Relaxed crystal structures

Cu2CN2 (I4/mmm), relaxed in r2SCAN:
{"group": "I4/mmm", "cell": {"a": 3.615, "c": 9.305}, "sites": [["Cu", "4d", 0, 0.5, 0.25], ["C", "2a", 0, 0, 0], ["N", "4e", 0, 0, 0.1327]]}
